Relaxed crystal structures

Co3Zn5 (P4/mmm), relaxed in r2SCAN:
{"group": "P4/mmm", "cell": {"a": 3.728, "c": 7.209}, "sites": [["Co", "1a", 0, 0, 0], ["Co", "1c", 0.5, 0.5, 0], ["Co", "1b", 0, 0, 0.5], ["Zn", "1d", 0.5, 0.5, 0.5], ["Zn", "4i", 0, 0.5, 0.2415]]}

Cr3Pt5 (Cmmm), relaxed in r2SCAN:
{"group": "Cmmm", "cell": {"a": 7.766, "b": 7.704, "c": 3.902}, "sites": [["Cr", "2a", 0, 0, 0], ["Cr", "4h", 0.2548, 0, 0.5], ["Pt", "2b", 0.5, 0, 0], ["Pt", "4e", 0.25, 0.25, 0], ["Pt", "4j", 0, 0.2399, 0.5]]}
